Relaxed structures from a DFT study of these cases:
- MoCl5 adsorbed on a full inhibitor layer of 1-hexyne (bound by BuCCH → C6H9* + ½ H2; 5.9 per nm²) on bare Mo(110)
- the reaction MoCl5 → MoCl4* + Cl* at a full inhibitor layer of 1-hexyne (bound by BuCCH → C6H9* + ½ H2; 5.9 per nm²) on bare Mo(110)
- MoCl5 adsorbed on a full inhibitor layer of 1-hexyne (bound by BuCCH → C6H9* + ½ H2; 5.9 per nm²), less one molecule per cell, on bare Mo(110)
- the reaction MoCl5 → MoCl4* + Cl* at a full inhibitor layer of 1-hexyne (bound by BuCCH → C6H9* + ½ H2; 5.9 per nm²), less one molecule per cell, on bare Mo(110)
- the reaction MoCl5 → MoCl5* (between the inhibitors) at a full inhibitor layer of 1-hexyne (bound by BuCCH → C6H9* + ½ H2; 5.9 per nm²), less one molecule per cell, on bare Mo(110)

They can include metastable forms and reference structures, such as a clean host or a free molecule. Learned potentials proposed many of the starting structures, and made any amorphous part.

A slab (C48Cl5H72Mo89, net moment 1.4 μB), relaxed in r2SCAN+rVV10 with the first 44 atoms held:
214
Lattice="12.9631 0 0 -6.1003 11.8623 0 0 0 30" pbc="T T F"
Mo 6.482 0 6
Mo 9.15 0.539 6
Mo 11.819 1.078 6
Mo 1.525 1.618 6
Mo 4.194 2.157 6
Mo 6.863 2.696 6
Mo 9.532 3.235 6
Mo -0.762 3.774 6
Mo 1.906 4.314 6
Mo 4.575 4.853 6
Mo 7.244 5.392 6
Mo -3.05 5.931 6
Mo -0.381 6.47 6
Mo 2.288 7.01 6
Mo 4.957 7.549 6
Mo 7.625 8.088 6
Mo -2.669 8.627 6
Mo 0 9.166 6
Mo 2.669 9.706 6
Mo 5.338 10.245 6
Mo -4.957 10.784 6
Mo -2.288 11.323 6
Mo 0 0 8.223
Mo 2.669 0.539 8.223
Mo 5.338 1.078 8.223
Mo 8.007 1.618 8.223
Mo 10.676 2.157 8.223
Mo 0.381 2.696 8.223
Mo 3.05 3.235 8.223
Mo 5.719 3.774 8.223
Mo 8.388 4.314 8.223
Mo -1.906 4.853 8.223
Mo 0.763 5.392 8.223
Mo 3.431 5.931 8.223
Mo 6.1 6.47 8.223
Mo 8.769 7.01 8.223
Mo -1.525 7.549 8.223
Mo 1.144 8.088 8.223
Mo 3.813 8.627 8.223
Mo 6.482 9.166 8.223
Mo -3.813 9.706 8.223
Mo -1.144 10.245 8.223
Mo 1.525 10.784 8.223
Mo 4.194 11.323 8.223
Mo 11.815 1.104 10.431
Mo 6.859 2.672 10.447
Mo 9.53 3.245 10.417
Mo 4.576 4.87 10.441
Mo 7.285 5.404 10.379
Mo -0.352 6.435 10.409
Mo 4.975 7.545 10.398
Mo -2.659 8.606 10.381
Mo 2.651 9.699 10.386
Mo -4.984 10.803 10.402
Mo 0.336 11.857 10.417
Mo 9.143 0.548 10.521
Mo 1.517 1.609 10.492
Mo 4.185 2.169 10.454
Mo -0.772 3.764 10.478
Mo 1.91 4.309 10.456
Mo -3.029 5.957 10.453
Mo 2.293 7.004 10.497
Mo 7.638 8.104 10.485
Mo -0.007 9.146 10.495
Mo 5.321 10.25 10.542
Mo -2.305 11.331 10.527
Mo 3.12 3.284 12.62
Mo 5.867 3.901 12.555
Mo 8.462 4.324 12.595
Mo -1.824 4.91 12.634
Mo 6.183 6.485 12.604
Mo 1.128 8.001 12.633
Mo -3.887 9.757 12.649
Mo 1.479 10.765 12.6
Mo 12.923 0.021 12.718
Mo 2.565 0.543 12.697
Mo 7.837 1.586 12.658
Mo 0.351 2.726 12.71
Mo 0.806 5.373 12.68
Mo 3.523 5.849 12.652
Mo 8.811 6.997 12.659
Mo -1.517 7.483 12.666
Mo 3.801 8.555 12.695
Mo -1.247 10.149 12.702
Mo 4.195 11.372 12.724
Mo 10.566 2.166 12.775
Mo 6.449 9.083 12.77
Mo 5.228 1.178 12.861
C -2.882 8.603 13.928
C 3.091 10.207 13.902
C -0.215 11.261 13.93
C 9.096 2.726 14.018
C 4.766 2.777 13.999
C 5.082 7.771 14.041
C 7.449 10.263 14.011
C 2.168 9.203 14.142
C -0.74 1.753 14.215
C 6.869 0.322 14.271
C 11.381 0.624 14.307
C 4.444 4.093 14.256
C -4.511 11.161 14.305
C 8.025 3.372 14.475
C 6.295 7.431 14.514
Cl 2.009 2.358 14.56
C -2.303 7.647 14.674
Cl -1.976 4.511 14.97
Cl 0.999 5.245 15.219
H 3.458 5.602 15.419
H 1.058 7.824 15.38
C 4.289 4.894 15.526
C 1.611 8.768 15.474
H 2.968 0.335 15.581
H 6.743 4.551 15.641
H 7.891 8.155 15.629
C 11.054 0.101 15.694
C 7.363 0.395 15.707
H 5.169 5.529 15.651
H 3.995 11.45 15.699
C -3.985 11.521 15.676
Mo -0.115 3.145 15.8
C 7.326 3.639 15.757
C 7.081 7.436 15.773
H 0.855 9.509 15.765
H 8.014 1.257 15.854
H 6.591 2.846 15.923
H 7.582 6.466 15.88
H 5.71 11.203 15.938
H 1.908 11.383 15.853
H -2.741 9.842 16.007
C -2.491 7.317 16.119
H 1.338 0.23 16.19
H -2.701 6.256 16.236
H 10.432 2.038 16.313
H 3.384 7.863 16.309
H -3.372 7.85 16.47
H 5.568 1.191 16.623
H 3.391 3.25 16.612
C 2.667 8.649 16.567
H 3.244 9.583 16.601
C -3.517 10.378 16.554
H -0.424 11.308 16.649
C 11.034 1.218 16.712
H -4.341 9.681 16.729
C 6.269 0.359 16.773
C 4.08 4.072 16.797
H 8.927 4.611 16.839
H 12.088 1.553 16.88
H -0.511 6.972 16.917
H -1 8.669 16.94
C 8.22 3.789 16.988
H 5.892 8.767 16.994
H 8.836 2.896 17.127
H 5.03 3.615 17.08
C -1.355 7.643 17.093
C 6.335 7.765 17.063
H 5.5 7.07 17.188
Cl 1.319 2.305 17.523
Cl -1.106 4.17 17.739
H -2.465 11.855 17.693
H 2.499 5.15 17.769
C 3.555 4.922 17.95
H 1.594 7.38 17.923
C 2.03 8.383 17.921
C -2.948 10.892 17.88
H 9.573 0.316 17.962
H 4.078 5.885 17.96
C 10.528 0.833 18.098
H 6.76 4.92 18.093
H 1.191 9.075 18.055
C 6.877 0.425 18.172
H 7.58 1.262 18.202
C 7.397 4.04 18.245
H 7.859 6.743 18.177
H 8.007 8.475 18.205
H -2.155 10.217 18.215
C 7.276 7.666 18.26
H 5.698 10.938 18.338
H 1.381 11.387 18.339
H 6.708 3.204 18.402
C -1.887 7.469 18.515
H -2.285 6.454 18.603
H 10.317 1.748 18.658
H -2.737 8.144 18.659
H -4.805 11.674 18.656
C 5.389 11.828 18.895
H 3.828 7.833 18.998
C -3.969 11.064 18.993
H 12.385 0.533 19.148
H 5.196 1.421 19.123
C 2.998 8.534 19.082
H 3.421 9.543 19.109
C 5.875 0.583 19.308
H 3.211 3.286 19.326
C 3.711 4.255 19.309
H -4.363 10.104 19.335
H 8.96 5.053 19.363
H -0.836 11.552 19.437
C 8.255 4.227 19.488
H -0.029 7.004 19.531
H 4.766 4.097 19.55
C -0.865 7.701 19.616
C 6.58 7.707 19.61
H -0.461 8.717 19.582
H 8.846 3.33 19.693
H 5.883 6.871 19.72
H 6.014 8.632 19.739
H 4.933 11.491 19.827
H -3.527 11.566 19.857
H 2.504 8.352 20.039
H 3.275 4.867 20.102
H 6.389 0.773 20.252
H 7.642 4.434 20.366
H 7.305 7.642 20.425
H -1.318 7.559 20.6

A slab (C48Cl5H72Mo89), relaxed in r2SCAN+rVV10 with the first 44 atoms held:
214
Lattice="12.9631 0 0 -6.1003 11.8623 0 0 0 30" pbc="T T F"
Mo 6.482 0 6
Mo 9.15 0.539 6
Mo 11.819 1.078 6
Mo 1.525 1.618 6
Mo 4.194 2.157 6
Mo 6.863 2.696 6
Mo 9.532 3.235 6
Mo -0.762 3.774 6
Mo 1.906 4.314 6
Mo 4.575 4.853 6
Mo 7.244 5.392 6
Mo -3.05 5.931 6
Mo -0.381 6.47 6
Mo 2.288 7.01 6
Mo 4.957 7.549 6
Mo 7.625 8.088 6
Mo -2.669 8.627 6
Mo 0 9.166 6
Mo 2.669 9.706 6
Mo 5.338 10.245 6
Mo -4.957 10.784 6
Mo -2.288 11.323 6
Mo 0 0 8.223
Mo 2.669 0.539 8.223
Mo 5.338 1.078 8.223
Mo 8.007 1.618 8.223
Mo 10.676 2.157 8.223
Mo 0.381 2.696 8.223
Mo 3.05 3.235 8.223
Mo 5.719 3.774 8.223
Mo 8.388 4.314 8.223
Mo -1.906 4.853 8.223
Mo 0.763 5.392 8.223
Mo 3.431 5.931 8.223
Mo 6.1 6.47 8.223
Mo 8.769 7.01 8.223
Mo -1.525 7.549 8.223
Mo 1.144 8.088 8.223
Mo 3.813 8.627 8.223
Mo 6.482 9.166 8.223
Mo -3.813 9.706 8.223
Mo -1.144 10.245 8.223
Mo 1.525 10.784 8.223
Mo 4.194 11.323 8.223
Mo 6.459 0.007 10.446
Mo 11.792 1.09 10.399
Mo 4.225 2.171 10.403
Mo 1.911 4.31 10.44
Mo 7.293 5.409 10.402
Mo -0.368 6.434 10.431
Mo 4.976 7.532 10.401
Mo -2.652 8.613 10.379
Mo 2.65 9.704 10.384
Mo -4.992 10.806 10.368
Mo 9.131 0.516 10.5
Mo 1.526 1.628 10.464
Mo 6.884 2.669 10.491
Mo 9.516 3.25 10.481
Mo -0.77 3.762 10.529
Mo 4.589 4.86 10.451
Mo -3.035 5.96 10.479
Mo 2.296 7 10.499
Mo 7.625 8.112 10.457
Mo -0.001 9.161 10.489
Mo 5.317 10.236 10.532
Mo -2.297 11.34 10.512
Mo 2.643 0.565 12.596
Mo 3.112 3.22 12.598
Mo 5.826 3.922 12.577
Mo 3.515 5.914 12.627
Mo 6.139 6.51 12.62
Mo 8.854 7.082 12.586
Mo 1.153 8.036 12.629
Mo -3.939 9.789 12.596
Mo 1.477 10.801 12.646
Mo 12.914 0.08 12.66
Mo 10.627 2.094 12.725
Mo 0.348 2.723 12.672
Mo 8.411 4.316 12.686
Mo 0.804 5.455 12.708
Mo -1.419 7.541 12.652
Mo 3.777 8.586 12.692
Mo 4.165 11.325 12.722
Mo 5.292 1.164 12.832
Mo 7.961 1.648 12.846
Mo -1.885 4.784 12.823
Mo 6.45 9.092 12.782
Mo -1.264 10.144 12.753
C -2.756 8.782 13.845
C -0.223 11.289 13.941
C 4.708 2.69 13.993
C 3.079 10.212 13.964
C 7.474 10.31 13.985
C -0.762 1.598 14.103
C 5.031 7.796 14.053
C -4.564 11.318 14.145
C 2.185 9.19 14.196
C 11.448 0.391 14.286
C 9.442 2.956 14.332
C 4.461 4.012 14.26
C 6.857 0.315 14.356
Cl 1.645 3.751 14.39
C 8.095 3.044 14.533
Cl 9.139 5.769 14.556
C 6.21 7.439 14.572
C -1.878 8.208 14.68
Cl -0.597 5.503 14.8
H 2.875 0.843 15.131
Mo -1.48 3.232 15.078
H 3.36 5.512 15.349
C 2.07 0.124 15.382
H 6.725 4.389 15.389
H 1.155 7.734 15.403
C 4.149 4.76 15.526
C 1.691 8.683 15.528
H 6.362 2.729 15.705
C 7.19 3.441 15.675
H 7.9 7.954 15.694
H 4.855 10.703 15.686
C 5.25 11.719 15.707
C 7.241 0.335 15.825
H 1.277 0.738 15.822
H 5.023 5.353 15.816
C 6.955 7.426 15.858
H 0.938 9.398 15.878
H -2.602 10.505 15.908
H 9.568 0.963 16.01
H 1.835 11.36 15.969
H 7.813 1.226 16.052
H 7.254 6.392 16.064
C -2.127 7.916 16.133
H 6.263 11.674 16.125
H -2.403 6.855 16.167
H 3.453 7.705 16.297
H 2.977 3.14 16.385
H -3.023 8.466 16.425
C -3.484 10.961 16.362
H -4.235 10.167 16.469
C 10.479 0.758 16.562
C 2.79 8.529 16.578
H 3.411 9.432 16.565
H 5.413 1.057 16.708
H 11.003 1.718 16.713
C 3.74 3.857 16.692
H -0.566 11.173 16.672
C 6.113 0.224 16.846
Cl 0.295 2.716 16.794
H 4.61 3.268 16.985
H 8.459 4.487 17.031
H 5.956 8.995 16.981
C 7.803 3.621 17.055
Cl -2.204 4.398 17.105
H -0.264 7.396 17.087
C 6.302 7.965 17.124
C -1.09 8.094 17.233
H -0.672 9.105 17.22
H 8.464 2.784 17.301
H 5.421 7.366 17.371
H 3.507 0.609 17.599
H 2.272 5.13 17.584
C -3.134 11.529 17.729
H 3.414 11.206 17.849
C 3.217 4.655 17.875
C 10.134 0.241 17.953
H 6.174 4.701 17.964
H 1.669 7.371 18.003
C 2.216 8.317 17.973
H 8.133 8.599 18.042
H 3.919 5.466 18.108
H 1.065 0.588 18.196
C 6.8 3.825 18.181
H 7.804 6.896 18.224
H 1.472 9.097 18.163
H -2.434 10.842 18.209
C 6.706 0.249 18.256
H 7.368 1.116 18.321
H 6.118 2.972 18.253
C 7.329 7.885 18.255
H 9.508 0.989 18.447
H 5.867 11.03 18.391
H 1.259 11.24 18.374
H -2.248 6.858 18.548
C -1.748 7.831 18.586
C -4.325 11.754 18.641
H -2.536 8.577 18.747
H -4.847 10.815 18.842
C 5.236 11.806 18.83
H 2.295 2.982 18.883
H 11.95 0.836 18.959
H 3.932 7.487 19.009
C 2.995 3.79 19.106
C 3.251 8.334 19.085
H 3.856 9.244 19.055
H 5.015 1.116 19.323
C 5.735 0.301 19.427
H 3.936 3.347 19.445
C 7.502 4.018 19.52
H 8.189 4.866 19.485
H -0.932 11.237 19.534
H 2.088 0.309 19.601
H -0.026 7.067 19.658
C 6.781 8.133 19.651
H 6.282 9.101 19.723
H 8.095 3.136 19.776
C -0.774 7.856 19.756
H -0.246 8.812 19.818
H 4.924 11.46 19.818
H 2.581 4.37 19.934
H 6.057 7.365 19.931
H 2.771 8.282 20.065
H 6.787 4.189 20.327
H 6.282 0.458 20.359
H 7.584 8.114 20.391
H -1.295 7.703 20.702
